Relaxed structures from a DFT study of these cases:
- a 2-atom Mo cluster on Si0.5Ge0.5(100)-(2×1), with one H on each dimer atom
- a single Mo adatom on Si0.5Ge0.5(100)-(2×1), with one H on each dimer atom
- a 3-atom Mo cluster on Si0.5Ge0.5(100)-(2×1), with one H on each dimer atom

They can include metastable forms and reference structures, such as a clean host or a free molecule. Learned potentials proposed many of the starting structures, and made any amorphous part.

A slab (Ge28H24MoSi28, net moment 2 μB), relaxed in r2SCAN+rVV10 with the first 32 atoms held:
81
Lattice="11.0667 0 0 0 11.0667 0 0 0 29.1" pbc="T T F"
H 3.598 0.842 2.015
H 9.121 0.841 2.006
H 4.704 1.916 2.021
H 10.257 1.954 2.036
H 0.807 3.582 2.037
H 6.372 3.599 2.017
H 1.93 4.685 2.029
H 7.483 4.721 2.046
H 9.133 6.326 2.044
H 3.584 6.371 2
H 4.724 7.488 2.036
H 10.237 7.505 2.044
H 0.831 9.102 2.049
H 6.342 9.119 2.042
H 1.928 10.234 2.017
H 7.467 10.225 2.018
Ge 2.767 0 2.959
Ge 8.3 0 2.959
Si 0 2.767 2.959
Ge 5.533 2.767 2.959
Ge 2.767 5.533 2.959
Si 8.3 5.533 2.959
Si 0 8.3 2.959
Si 5.533 8.3 2.959
Si 1.383 1.383 4.343
Ge 6.917 1.383 4.343
Si 4.15 4.15 4.343
Ge 9.683 4.15 4.343
Si 1.383 6.917 4.343
Si 6.917 6.917 4.343
Ge 4.15 9.683 4.343
Ge 9.683 9.683 4.343
Si 2.762 2.769 5.628
Si 0.041 5.52 5.696
Ge 5.56 5.518 5.738
Ge 2.704 8.316 5.739
Si 8.263 8.295 5.707
Si 5.55 11.046 5.719
Ge 0.006 0.028 5.783
Ge 8.303 2.786 5.793
Ge 4.122 1.378 6.997
Si 1.393 4.071 6.988
Ge 9.667 6.893 7.022
Si 9.656 1.39 7.191
Si 6.962 4.201 7.161
Ge 4.198 7.007 7.151
Si 1.358 9.676 7.153
Ge 6.9 9.672 7.176
Si 0.094 2.69 8.407
Ge 5.521 2.773 8.4
Ge 2.797 5.486 8.405
Si 2.778 11.062 8.39
Si 8.333 5.588 8.49
Ge 11.024 8.254 8.493
Ge 8.313 0.033 8.632
Si 5.507 8.337 8.648
Mo 1.316 4.16 9.787
Si 1.478 1.294 9.856
Si 6.927 6.902 9.866
Si 4.042 9.746 9.875
Si 9.726 9.672 9.921
Ge 6.848 1.474 9.976
Ge 4.204 4.066 9.999
Ge 9.732 4.508 10.162
Ge 1.031 6.849 10.238
Si 5.037 0.399 11.132
Si 6.031 5.122 11.149
Si 0.483 10.609 11.098
Ge 3.295 2.137 11.216
Ge 7.792 3.391 11.214
Ge 8.471 8.121 11.241
Ge 2.205 8.83 11.166
Si 10.132 6.43 11.557
H 5.373 0.008 12.533
H 5.656 5.54 12.533
H 7.808 8.751 12.475
H 0.137 11.042 12.485
H 2.647 8.638 12.63
H 2.864 2.467 12.654
H 8.046 3.007 12.685
H 10.439 6.074 12.974

A slab (Ge28H24MoSi28, net moment 2 μB), relaxed in r2SCAN+rVV10 with the first 32 atoms held:
81
Lattice="11.0667 0 0 0 11.0667 0 0 0 29.1" pbc="T T F"
H 3.598 0.842 2.015
H 9.121 0.841 2.006
H 4.704 1.916 2.021
H 10.257 1.954 2.036
H 0.807 3.582 2.037
H 6.372 3.599 2.017
H 1.93 4.685 2.029
H 7.483 4.721 2.046
H 9.133 6.326 2.044
H 3.584 6.371 2
H 4.724 7.488 2.036
H 10.237 7.505 2.044
H 0.831 9.102 2.049
H 6.342 9.119 2.042
H 1.928 10.234 2.017
H 7.467 10.225 2.018
Ge 2.767 0 2.959
Ge 8.3 0 2.959
Si 0 2.767 2.959
Ge 5.533 2.767 2.959
Ge 2.767 5.533 2.959
Si 8.3 5.533 2.959
Si 0 8.3 2.959
Si 5.533 8.3 2.959
Si 1.383 1.383 4.343
Ge 6.917 1.383 4.343
Si 4.15 4.15 4.343
Ge 9.683 4.15 4.343
Si 1.383 6.917 4.343
Si 6.917 6.917 4.343
Ge 4.15 9.683 4.343
Ge 9.683 9.683 4.343
Si 2.75 2.785 5.653
Si 0.043 5.518 5.694
Ge 5.544 5.529 5.726
Ge 2.731 8.304 5.735
Si 8.262 8.298 5.704
Si 5.554 11.042 5.722
Ge 11.059 0.044 5.774
Ge 8.312 2.755 5.784
Ge 4.122 1.375 6.992
Si 1.377 4.103 7.042
Ge 9.669 6.887 7.009
Si 6.93 4.165 7.093
Si 1.39 9.706 7.091
Si 9.659 1.387 7.224
Ge 4.205 6.996 7.185
Ge 6.91 9.668 7.19
Si 2.765 0.008 8.379
Ge 5.505 2.783 8.383
Si 8.304 5.523 8.398
Ge 11.063 8.293 8.398
Si 0.058 2.702 8.486
Ge 2.782 5.519 8.495
Ge 8.317 0.002 8.68
Si 5.541 8.332 8.686
Si 1.478 1.292 9.854
Si 6.982 6.826 9.86
Si 9.789 9.612 9.931
Si 4.069 9.811 9.874
Ge 6.762 1.441 9.977
Ge 4.173 4.039 9.984
Ge 9.607 4.204 9.953
Ge 1.304 6.953 10.001
Mo 1.362 4.025 10.06
Si 4.838 0.584 11.134
Si 6.01 5.087 11.139
Ge 8.793 7.79 11.117
Si 0.512 10.602 11.105
Ge 7.712 3.319 11.226
Si 10.513 6.025 11.232
Ge 2.272 8.879 11.172
Ge 3.022 2.352 11.548
H 0.994 4.157 11.706
H 5.223 0.147 12.511
H 5.672 5.522 12.525
H 0.157 11 12.499
H 8.384 8.141 12.557
H 2.685 8.546 12.613
H 8.101 2.978 12.672
H 10.728 5.81 12.686

A slab (Ge28H24MoSi28, net moment 2 μB), relaxed in PBEsol with the first 32 atoms held:
81
Lattice="11.0667 0 0 0 11.0667 0 0 0 29.1" pbc="T T F"
H 3.598 0.842 2.015
H 9.121 0.841 2.006
H 4.704 1.916 2.021
H 10.257 1.954 2.036
H 0.807 3.582 2.037
H 6.372 3.599 2.017
H 1.93 4.685 2.029
H 7.483 4.721 2.046
H 9.133 6.326 2.044
H 3.584 6.371 2
H 4.724 7.488 2.036
H 10.237 7.505 2.044
H 0.831 9.102 2.049
H 6.342 9.119 2.042
H 1.928 10.234 2.017
H 7.467 10.225 2.018
Ge 2.767 0 2.959
Ge 8.3 0 2.959
Si 0 2.767 2.959
Ge 5.533 2.767 2.959
Ge 2.767 5.533 2.959
Si 8.3 5.533 2.959
Si 0 8.3 2.959
Si 5.533 8.3 2.959
Si 1.383 1.383 4.343
Ge 6.917 1.383 4.343
Si 4.15 4.15 4.343
Ge 9.683 4.15 4.343
Si 1.383 6.917 4.343
Si 6.917 6.917 4.343
Ge 4.15 9.683 4.343
Ge 9.683 9.683 4.343
Si 2.742 2.79 5.651
Si 0.045 5.518 5.692
Ge 5.549 5.527 5.723
Ge 2.73 8.307 5.738
Si 8.26 8.298 5.703
Si 5.555 11.041 5.721
Ge 11.059 0.043 5.774
Ge 8.315 2.75 5.789
Ge 4.119 1.379 6.985
Si 1.367 4.101 7.044
Ge 9.671 6.888 7.005
Si 6.935 4.168 7.093
Si 1.39 9.71 7.096
Si 9.659 1.374 7.229
Ge 4.229 7.013 7.182
Ge 6.913 9.671 7.191
Si 2.76 0.022 8.377
Ge 5.502 2.787 8.38
Si 8.305 5.527 8.396
Ge 0.003 8.289 8.402
Si 0.032 2.714 8.483
Ge 2.794 5.522 8.46
Si 5.556 8.345 8.703
Ge 8.317 11.056 8.701
Si 1.464 1.324 9.833
Ge 9.595 4.153 9.911
Si 7.004 6.831 9.869
Si 9.798 9.592 9.948
Si 4.066 9.83 9.871
Ge 6.743 1.44 9.986
Mo 1.367 4.073 10.03
Ge 4.167 4.053 9.978
Ge 1.342 6.948 9.982
Si 4.781 0.631 11.126
Si 6.012 5.097 11.129
Ge 8.876 7.707 11.11
Si 0.521 10.618 11.086
Ge 7.698 3.321 11.227
Si 10.602 5.911 11.209
Ge 2.273 8.895 11.164
Ge 2.957 2.415 11.529
H 1.045 4.251 11.691
H 5.147 0.203 12.526
H 5.679 5.528 12.532
H 0.176 11.011 12.498
H 8.492 8.024 12.58
H 2.688 8.571 12.62
H 8.098 2.991 12.685
H 10.748 5.747 12.693

A slab (Ge28H24MoSi28, net moment 2 μB), relaxed in rev-vdW-DF2 with the first 32 atoms held:
81
Lattice="11.0667 0 0 0 11.0667 0 0 0 29.1" pbc="T T F"
H 3.598 0.842 2.015
H 9.121 0.841 2.006
H 4.704 1.916 2.021
H 10.257 1.954 2.036
H 0.807 3.582 2.037
H 6.372 3.599 2.017
H 1.93 4.685 2.029
H 7.483 4.721 2.046
H 9.133 6.326 2.044
H 3.584 6.371 2
H 4.724 7.488 2.036
H 10.237 7.505 2.044
H 0.831 9.102 2.049
H 6.342 9.119 2.042
H 1.928 10.234 2.017
H 7.467 10.225 2.018
Ge 2.767 0 2.959
Ge 8.3 0 2.959
Si 0 2.767 2.959
Ge 5.533 2.767 2.959
Ge 2.767 5.533 2.959
Si 8.3 5.533 2.959
Si 0 8.3 2.959
Si 5.533 8.3 2.959
Si 1.383 1.383 4.343
Ge 6.917 1.383 4.343
Si 4.15 4.15 4.343
Ge 9.683 4.15 4.343
Si 1.383 6.917 4.343
Si 6.917 6.917 4.343
Ge 4.15 9.683 4.343
Ge 9.683 9.683 4.343
Si 2.752 2.783 5.662
Si 0.048 5.518 5.712
Ge 5.55 5.523 5.748
Si 8.261 8.29 5.721
Si 5.555 11.042 5.742
Ge 11.061 0.048 5.802
Ge 8.307 2.763 5.815
Ge 2.717 8.31 5.76
Ge 4.123 1.379 7.031
Si 1.375 4.089 7.06
Ge 9.668 6.881 7.052
Si 1.386 9.711 7.147
Si 6.934 4.175 7.154
Ge 4.209 7.004 7.222
Ge 6.91 9.664 7.224
Si 9.655 1.39 7.264
Si 2.773 0.006 8.437
Si 0.068 2.696 8.516
Ge 5.501 2.792 8.458
Ge 2.775 5.508 8.538
Si 8.313 5.521 8.476
Ge 11.062 8.291 8.473
Ge 8.318 0.005 8.739
Si 5.543 8.332 8.747
Si 1.485 1.3 9.91
Si 6.981 6.834 9.933
Si 4.074 9.809 9.94
Si 9.787 9.626 10.014
Ge 6.762 1.442 10.073
Mo 1.371 4.013 10.099
Ge 4.162 4.04 10.097
Ge 9.631 4.21 10.059
Ge 1.293 6.934 10.107
Si 4.83 0.571 11.227
Si 6.004 5.116 11.242
Ge 8.758 7.831 11.233
Si 0.511 10.626 11.183
Ge 7.714 3.331 11.346
Ge 2.278 8.885 11.267
Si 10.48 6.056 11.351
Ge 2.982 2.356 11.683
H 1.025 4.159 11.762
H 5.221 0.106 12.607
H 5.661 5.577 12.631
H 0.15 11.044 12.582
H 8.302 8.219 12.67
H 2.711 8.569 12.726
H 8.099 2.981 12.811
H 10.743 5.8 12.802

A slab (Ge28H24Mo2Si28), relaxed in r2SCAN+rVV10 with the first 32 atoms held:
82
Lattice="11.0667 0 0 0 11.0667 0 0 0 29.1" pbc="T T F"
H 3.598 0.842 2.015
H 9.121 0.841 2.006
H 4.704 1.916 2.021
H 10.257 1.954 2.036
H 0.807 3.582 2.037
H 6.372 3.599 2.017
H 1.93 4.685 2.029
H 7.483 4.721 2.046
H 9.133 6.326 2.044
H 3.584 6.371 2
H 4.724 7.488 2.036
H 10.237 7.505 2.044
H 0.831 9.102 2.049
H 6.342 9.119 2.042
H 1.928 10.234 2.017
H 7.467 10.225 2.018
Ge 2.767 0 2.959
Ge 8.3 0 2.959
Si 0 2.767 2.959
Ge 5.533 2.767 2.959
Ge 2.767 5.533 2.959
Si 8.3 5.533 2.959
Si 0 8.3 2.959
Si 5.533 8.3 2.959
Si 1.383 1.383 4.343
Ge 6.917 1.383 4.343
Si 4.15 4.15 4.343
Ge 9.683 4.15 4.343
Si 1.383 6.917 4.343
Si 6.917 6.917 4.343
Ge 4.15 9.683 4.343
Ge 9.683 9.683 4.343
Si 2.721 2.805 5.683
Si 0.049 5.506 5.709
Ge 5.538 5.517 5.71
Ge 2.735 8.283 5.731
Si 8.271 8.302 5.678
Si 5.548 11.061 5.707
Ge 0.001 0.049 5.769
Ge 8.338 2.744 5.801
Ge 4.114 1.381 7
Ge 9.674 6.906 6.993
Si 6.939 4.174 7.08
Si 1.4 9.705 7.073
Ge 6.937 9.697 7.126
Si 1.349 4.109 7.154
Ge 4.118 6.874 7.166
Si 9.73 1.408 7.252
Si 2.761 0 8.392
Ge 5.538 2.773 8.375
Si 8.309 5.546 8.386
Ge 11.06 8.321 8.375
Si 5.506 8.307 8.456
Ge 2.69 5.475 8.63
Ge 8.37 0.001 8.655
Si 0.044 2.753 8.651
Si 6.915 6.919 9.71
Si 4.12 9.703 9.724
Si 1.479 1.245 9.91
Ge 6.84 1.442 9.945
Ge 9.63 4.272 9.928
Si 9.807 9.607 9.933
Ge 4.159 4.011 9.958
Ge 1.271 6.989 9.958
Si 5.989 5.149 10.964
Si 0.596 10.486 11.128
Si 5.154 0.294 11.168
Ge 3.356 2.038 11.213
Ge 7.724 3.385 11.198
Si 10.451 6.145 11.189
Ge 8.685 7.924 11.221
Ge 2.396 8.73 11.255
H 5.499 5.863 12.32
Mo 6.36 7.6 12.26
Mo 4.785 9.143 12.252
H 0.215 10.909 12.509
H 2.939 2.424 12.642
H 10.802 5.738 12.582
H 8.056 3.106 12.673
H 7.325 8.213 13.517
H 5.296 10.149 13.525
H 5.209 7.887 13.673

A slab (Ge28H24Mo2Si28), relaxed in r2SCAN+rVV10 with the first 32 atoms held:
82
Lattice="11.0667 0 0 0 11.0667 0 0 0 29.1" pbc="T T F"
H 3.598 0.842 2.015
H 9.121 0.841 2.006
H 4.704 1.916 2.021
H 10.257 1.954 2.036
H 0.807 3.582 2.037
H 6.372 3.599 2.017
H 1.93 4.685 2.029
H 7.483 4.721 2.046
H 9.133 6.326 2.044
H 3.584 6.371 2
H 4.724 7.488 2.036
H 10.237 7.505 2.044
H 0.831 9.102 2.049
H 6.342 9.119 2.042
H 1.928 10.234 2.017
H 7.467 10.225 2.018
Ge 2.767 0 2.959
Ge 8.3 0 2.959
Si 0 2.767 2.959
Ge 5.533 2.767 2.959
Ge 2.767 5.533 2.959
Si 8.3 5.533 2.959
Si 0 8.3 2.959
Si 5.533 8.3 2.959
Si 1.383 1.383 4.343
Ge 6.917 1.383 4.343
Si 4.15 4.15 4.343
Ge 9.683 4.15 4.343
Si 1.383 6.917 4.343
Si 6.917 6.917 4.343
Ge 4.15 9.683 4.343
Ge 9.683 9.683 4.343
Si 2.743 2.802 5.662
Si 0.048 5.527 5.691
Ge 5.532 5.541 5.725
Si 8.252 8.301 5.7
Si 5.544 11.043 5.726
Ge 0 0.03 5.753
Ge 8.321 2.741 5.778
Ge 2.756 8.281 5.752
Ge 4.107 1.375 7.005
Ge 9.66 6.892 7.002
Si 1.413 4.17 7.079
Si 6.916 4.152 7.062
Si 1.395 9.703 7.074
Si 9.688 1.367 7.189
Ge 4.182 6.938 7.24
Ge 6.891 9.655 7.193
Si 0.068 2.764 8.394
Ge 5.523 2.772 8.378
Si 8.238 5.549 8.369
Ge 11.047 8.326 8.378
Si 2.762 11.049 8.4
Ge 2.772 5.503 8.63
Si 5.529 8.314 8.716
Ge 8.315 11.045 8.657
Si 1.417 1.374 9.724
Ge 9.69 4.168 9.68
Si 6.995 6.804 9.922
Ge 1.357 7.044 9.934
Si 9.775 9.605 9.933
Si 4.055 9.815 9.925
Ge 6.8 1.433 9.951
Ge 4.247 4.072 9.983
Si 10.598 5.964 10.979
Si 0.355 10.749 11.135
Si 4.904 0.56 11.166
Si 6.15 4.978 11.171
Ge 8.854 7.719 11.163
Ge 2.168 9.007 11.194
Ge 3.131 2.325 11.286
Ge 7.907 3.174 11.259
Mo 0.735 1.886 12.255
Mo 10.26 3.453 12.264
H 0.003 5.239 12.328
H 5.298 0.132 12.541
H 5.796 5.397 12.559
H 8.501 8.021 12.625
H 2.56 8.62 12.631
H 0.185 0.879 13.514
H 9.305 2.868 13.537
H 0.342 3.16 13.676

A slab (Ge28H24Mo2Si28), relaxed in PBEsol with the first 32 atoms held:
82
Lattice="11.0667 0 0 0 11.0667 0 0 0 29.1" pbc="T T F"
H 3.598 0.842 2.015
H 9.121 0.841 2.006
H 4.704 1.916 2.021
H 10.257 1.954 2.036
H 0.807 3.582 2.037
H 6.372 3.599 2.017
H 1.93 4.685 2.029
H 7.483 4.721 2.046
H 9.133 6.326 2.044
H 3.584 6.371 2
H 4.724 7.488 2.036
H 10.237 7.505 2.044
H 0.831 9.102 2.049
H 6.342 9.119 2.042
H 1.928 10.234 2.017
H 7.467 10.225 2.018
Ge 2.767 0 2.959
Ge 8.3 0 2.959
Si 0 2.767 2.959
Ge 5.533 2.767 2.959
Ge 2.767 5.533 2.959
Si 8.3 5.533 2.959
Si 0 8.3 2.959
Si 5.533 8.3 2.959
Si 1.383 1.383 4.343
Ge 6.917 1.383 4.343
Si 4.15 4.15 4.343
Ge 9.683 4.15 4.343
Si 1.383 6.917 4.343
Si 6.917 6.917 4.343
Ge 4.15 9.683 4.343
Ge 9.683 9.683 4.343
Si 2.719 2.807 5.681
Si 0.052 5.505 5.707
Ge 5.54 5.514 5.71
Ge 2.733 8.283 5.733
Si 8.269 8.302 5.676
Si 5.547 11.062 5.706
Ge 0.003 0.05 5.774
Ge 8.339 2.744 5.806
Ge 4.111 1.382 6.998
Ge 9.673 6.902 6.989
Si 6.942 4.178 7.088
Si 1.405 9.709 7.08
Ge 6.939 9.701 7.124
Si 1.345 4.105 7.151
Ge 4.112 6.865 7.166
Si 9.733 1.409 7.257
Si 2.768 0.001 8.4
Ge 5.537 2.775 8.379
Si 8.311 5.55 8.394
Si 5.501 8.309 8.441
Ge 11.06 8.32 8.374
Ge 2.683 5.466 8.635
Ge 8.372 0.003 8.662
Si 0.047 2.752 8.653
Si 6.908 6.93 9.696
Si 4.123 9.692 9.724
Si 1.48 1.244 9.911
Ge 9.63 4.27 9.933
Si 9.812 9.607 9.934
Ge 6.835 1.442 9.952
Ge 4.153 4.004 9.969
Ge 1.266 6.988 9.961
Si 5.986 5.163 10.952
Si 0.607 10.477 11.121
Si 5.158 0.279 11.179
Ge 3.363 2.017 11.217
Ge 7.712 3.398 11.2
Si 10.439 6.153 11.186
Ge 8.681 7.927 11.219
Ge 2.397 8.727 11.26
Mo 6.364 7.578 12.215
Mo 4.788 9.122 12.215
H 5.442 5.912 12.305
H 0.225 10.904 12.513
H 10.787 5.749 12.594
H 2.942 2.403 12.658
H 8.04 3.127 12.689
H 7.349 8.197 13.461
H 5.33 10.131 13.477
H 5.248 7.912 13.646

A slab (Ge28H24Mo2Si28), relaxed in rev-vdW-DF2 with the first 32 atoms held:
82
Lattice="11.0667 0 0 0 11.0667 0 0 0 29.1" pbc="T T F"
H 3.598 0.842 2.015
H 9.121 0.841 2.006
H 4.704 1.916 2.021
H 10.257 1.954 2.036
H 0.807 3.582 2.037
H 6.372 3.599 2.017
H 1.93 4.685 2.029
H 7.483 4.721 2.046
H 9.133 6.326 2.044
H 3.584 6.371 2
H 4.724 7.488 2.036
H 10.237 7.505 2.044
H 0.831 9.102 2.049
H 6.342 9.119 2.042
H 1.928 10.234 2.017
H 7.467 10.225 2.018
Ge 2.767 0 2.959
Ge 8.3 0 2.959
Si 0 2.767 2.959
Ge 5.533 2.767 2.959
Ge 2.767 5.533 2.959
Si 8.3 5.533 2.959
Si 0 8.3 2.959
Si 5.533 8.3 2.959
Si 1.383 1.383 4.343
Ge 6.917 1.383 4.343
Si 4.15 4.15 4.343
Ge 9.683 4.15 4.343
Si 1.383 6.917 4.343
Si 6.917 6.917 4.343
Ge 4.15 9.683 4.343
Ge 9.683 9.683 4.343
Si 2.72 2.804 5.696
Si 0.052 5.507 5.725
Ge 5.544 5.514 5.731
Si 8.267 8.297 5.694
Si 5.546 11.061 5.727
Ge 0.007 0.051 5.797
Ge 8.338 2.747 5.834
Ge 2.73 8.284 5.756
Ge 4.108 1.378 7.039
Ge 9.67 6.902 7.03
Si 6.941 4.181 7.135
Si 1.405 9.709 7.125
Si 1.345 4.104 7.175
Ge 4.122 6.875 7.21
Ge 6.933 9.691 7.161
Si 9.736 1.41 7.295
Ge 5.534 2.776 8.44
Ge 11.059 8.321 8.438
Si 8.307 5.551 8.457
Si 5.505 8.311 8.525
Si 2.768 11.06 8.464
Si 0.052 2.752 8.696
Ge 2.682 5.468 8.678
Ge 8.375 11.063 8.708
Si 6.917 6.931 9.795
Si 4.124 9.698 9.819
Si 1.476 1.247 9.975
Ge 6.84 1.434 10.026
Ge 4.143 4.011 10.045
Ge 9.64 4.269 10.005
Ge 1.273 6.984 10.041
Si 9.807 9.61 10.011
Si 5.983 5.157 11.048
Si 0.583 10.504 11.212
Si 5.165 0.287 11.282
Ge 3.345 2.028 11.318
Ge 7.728 3.382 11.303
Si 10.456 6.14 11.29
Ge 8.69 7.939 11.341
Ge 2.386 8.728 11.379
H 5.449 5.88 12.401
Mo 6.359 7.582 12.363
Mo 4.781 9.137 12.36
H 0.188 10.948 12.593
H 10.819 5.716 12.686
H 2.902 2.422 12.757
H 8.063 3.109 12.797
H 7.327 8.182 13.642
H 5.296 10.135 13.656
H 5.195 7.876 13.779

A slab (Ge28H24Mo3Si28), relaxed in r2SCAN+rVV10 with the first 32 atoms held:
83
Lattice="11.0667 0 0 0 11.0667 0 0 0 29.1" pbc="T T F"
H 3.598 0.842 2.015
H 9.121 0.841 2.006
H 4.704 1.916 2.021
H 10.257 1.954 2.036
H 0.807 3.582 2.037
H 6.372 3.599 2.017
H 1.93 4.685 2.029
H 7.483 4.721 2.046
H 9.133 6.326 2.044
H 3.584 6.371 2
H 4.724 7.488 2.036
H 10.237 7.505 2.044
H 0.831 9.102 2.049
H 6.342 9.119 2.042
H 1.928 10.234 2.017
H 7.467 10.225 2.018
Ge 2.767 0 2.959
Ge 8.3 0 2.959
Si 0 2.767 2.959
Ge 5.533 2.767 2.959
Ge 2.767 5.533 2.959
Si 8.3 5.533 2.959
Si 0 8.3 2.959
Si 5.533 8.3 2.959
Si 1.383 1.383 4.343
Ge 6.917 1.383 4.343
Si 4.15 4.15 4.343
Ge 9.683 4.15 4.343
Si 1.383 6.917 4.343
Si 6.917 6.917 4.343
Ge 4.15 9.683 4.343
Ge 9.683 9.683 4.343
Si 5.525 0.018 5.705
Si 2.728 2.81 5.687
Si 0.051 5.52 5.701
Ge 5.554 5.499 5.722
Ge 2.738 8.287 5.742
Si 8.292 8.284 5.69
Ge 11.051 0.05 5.757
Ge 8.334 2.728 5.785
Ge 4.08 1.371 7.033
Ge 9.677 6.872 7.025
Si 1.363 4.142 7.132
Si 6.93 4.113 7.079
Si 1.346 9.684 7.051
Ge 6.989 9.772 7.082
Si 9.73 1.419 7.242
Ge 4.184 6.919 7.178
Ge 5.527 2.747 8.423
Si 8.309 5.457 8.365
Ge 11.059 8.309 8.417
Si 5.633 8.401 8.429
Si 2.653 11.059 8.366
Si 0.036 2.791 8.597
Ge 2.714 5.523 8.631
Ge 8.37 0.008 8.662
Si 7.041 6.88 9.659
Si 3.958 9.742 9.733
Si 1.391 1.285 9.837
Ge 9.647 4.229 9.901
Si 9.743 9.57 9.947
Ge 6.834 1.399 10.009
Ge 4.197 4.085 9.997
Ge 1.347 7.062 10.035
Mo 4.538 7.35 10.302
Si 6.095 5.144 11.049
Si 4.941 0.372 11.063
Ge 3.223 2.133 11.148
Si 0.447 10.597 11.102
Ge 7.76 3.324 11.195
Si 10.529 6.066 11.167
Ge 8.777 7.826 11.288
Ge 2.209 8.922 11.546
H 6.504 9.22 11.888
Mo 4.734 8.942 12.132
Mo 6.441 7.284 12.165
H 0.041 0.024 12.454
H 2.829 2.414 12.608
H 10.86 5.626 12.555
H 5.014 10.982 12.558
H 8.13 3.06 12.665
H 6.043 5.651 12.824
H 5.338 7.88 13.551

A slab (Ge28H24Mo3Si28), relaxed in r2SCAN+rVV10 with the first 32 atoms held:
83
Lattice="11.0667 0 0 0 11.0667 0 0 0 29.1" pbc="T T F"
H 3.598 0.842 2.015
H 9.121 0.841 2.006
H 4.704 1.916 2.021
H 10.257 1.954 2.036
H 0.807 3.582 2.037
H 6.372 3.599 2.017
H 1.93 4.685 2.029
H 7.483 4.721 2.046
H 9.133 6.326 2.044
H 3.584 6.371 2
H 4.724 7.488 2.036
H 10.237 7.505 2.044
H 0.831 9.102 2.049
H 6.342 9.119 2.042
H 1.928 10.234 2.017
H 7.467 10.225 2.018
Ge 2.767 0 2.959
Ge 8.3 0 2.959
Si 0 2.767 2.959
Ge 5.533 2.767 2.959
Ge 2.767 5.533 2.959
Si 8.3 5.533 2.959
Si 0 8.3 2.959
Si 5.533 8.3 2.959
Si 1.383 1.383 4.343
Ge 6.917 1.383 4.343
Si 4.15 4.15 4.343
Ge 9.683 4.15 4.343
Si 1.383 6.917 4.343
Si 6.917 6.917 4.343
Ge 4.15 9.683 4.343
Ge 9.683 9.683 4.343
Si 5.531 0.012 5.712
Si 2.722 2.816 5.673
Si 0.065 5.506 5.701
Ge 5.559 5.499 5.71
Si 8.275 8.29 5.68
Ge 0.001 0.037 5.758
Ge 8.33 2.738 5.804
Ge 2.724 8.294 5.751
Ge 4.121 1.43 7.003
Ge 9.713 6.918 6.978
Si 1.358 4.104 7.148
Si 6.965 4.183 7.101
Si 1.379 9.72 7.1
Ge 6.899 9.672 7.11
Si 9.731 1.385 7.23
Ge 4.1 6.824 7.153
Si 2.724 0.079 8.364
Ge 5.538 2.811 8.413
Si 8.386 5.544 8.361
Si 5.444 8.268 8.438
Ge 11.028 8.34 8.425
Si 0.045 2.734 8.606
Ge 2.702 5.469 8.646
Ge 8.365 11.018 8.636
Si 4.009 9.718 9.65
Si 7.101 6.844 9.771
Si 1.44 1.287 9.888
Ge 6.854 1.418 9.941
Ge 9.673 4.223 9.861
Ge 4.215 4.101 10.031
Ge 1.288 6.995 9.956
Si 9.706 9.534 10.032
Mo 6.572 9.225 10.373
Si 4.998 0.368 11.042
Si 6.106 5.143 11.077
Si 0.494 10.564 11.111
Ge 3.287 2.156 11.182
Ge 7.789 3.338 11.159
Si 10.519 6.052 11.152
Ge 2.276 8.8 11.282
H 4.674 7.271 11.593
Ge 8.854 7.805 11.601
Mo 6.302 7.637 12.165
Mo 4.616 9.311 12.176
H 10.918 5.584 12.514
H 0.171 11.004 12.5
H 8.19 3.028 12.612
H 6.075 5.581 12.58
H 2.915 2.42 12.65
H 4.983 10.61 13.249
H 5.311 8.347 13.603

A slab (Ge28H24Mo3Si28), relaxed in PBEsol with the first 32 atoms held:
83
Lattice="11.0667 0 0 0 11.0667 0 0 0 29.1" pbc="T T F"
H 3.598 0.842 2.015
H 9.121 0.841 2.006
H 4.704 1.916 2.021
H 10.257 1.954 2.036
H 0.807 3.582 2.037
H 6.372 3.599 2.017
H 1.93 4.685 2.029
H 7.483 4.721 2.046
H 9.133 6.326 2.044
H 3.584 6.371 2
H 4.724 7.488 2.036
H 10.237 7.505 2.044
H 0.831 9.102 2.049
H 6.342 9.119 2.042
H 1.928 10.234 2.017
H 7.467 10.225 2.018
Ge 2.767 0 2.959
Ge 8.3 0 2.959
Si 0 2.767 2.959
Ge 5.533 2.767 2.959
Ge 2.767 5.533 2.959
Si 8.3 5.533 2.959
Si 0 8.3 2.959
Si 5.533 8.3 2.959
Si 1.383 1.383 4.343
Ge 6.917 1.383 4.343
Si 4.15 4.15 4.343
Ge 9.683 4.15 4.343
Si 1.383 6.917 4.343
Si 6.917 6.917 4.343
Ge 4.15 9.683 4.343
Ge 9.683 9.683 4.343
Si 5.52 0.023 5.699
Si 2.724 2.813 5.683
Si 0.05 5.522 5.701
Ge 5.553 5.501 5.725
Si 8.295 8.276 5.689
Ge 11.053 0.051 5.756
Ge 8.337 2.728 5.789
Ge 2.742 8.281 5.754
Ge 4.069 1.366 7.03
Ge 9.668 6.861 7.039
Si 6.927 4.114 7.079
Si 1.368 4.151 7.13
Si 1.339 9.677 7.054
Ge 7.015 9.801 7.06
Si 9.747 1.43 7.24
Ge 4.193 6.915 7.204
Ge 5.517 2.747 8.408
Si 8.297 5.447 8.384
Ge 11.05 8.307 8.429
Si 5.649 8.444 8.406
Si 2.64 11.057 8.366
Si 0.051 2.8 8.593
Ge 8.393 0.016 8.656
Ge 2.705 5.529 8.659
Si 7.053 6.91 9.654
Si 3.857 9.658 9.729
Si 1.371 1.27 9.838
Ge 9.655 4.221 9.902
Ge 6.83 1.392 9.978
Ge 4.182 4.057 9.998
Si 9.728 9.564 9.962
Ge 1.337 7.078 10.063
Mo 4.59 7.324 10.218
Si 4.931 0.335 10.981
Si 6.099 5.098 10.989
Ge 3.218 2.087 11.134
Si 0.43 10.591 11.113
Ge 7.761 3.309 11.174
Si 10.489 6.084 11.164
Ge 8.743 7.838 11.301
Ge 2.182 8.92 11.575
Mo 6.387 7.299 12.126
Mo 4.73 8.986 12.066
H 6.527 9.139 12.446
H 0.014 0.049 12.464
H 5.059 10.919 12.495
H 2.862 2.342 12.62
H 5.976 5.571 12.648
H 10.81 5.644 12.569
H 8.101 3.058 12.665
H 4.923 7.605 13.291
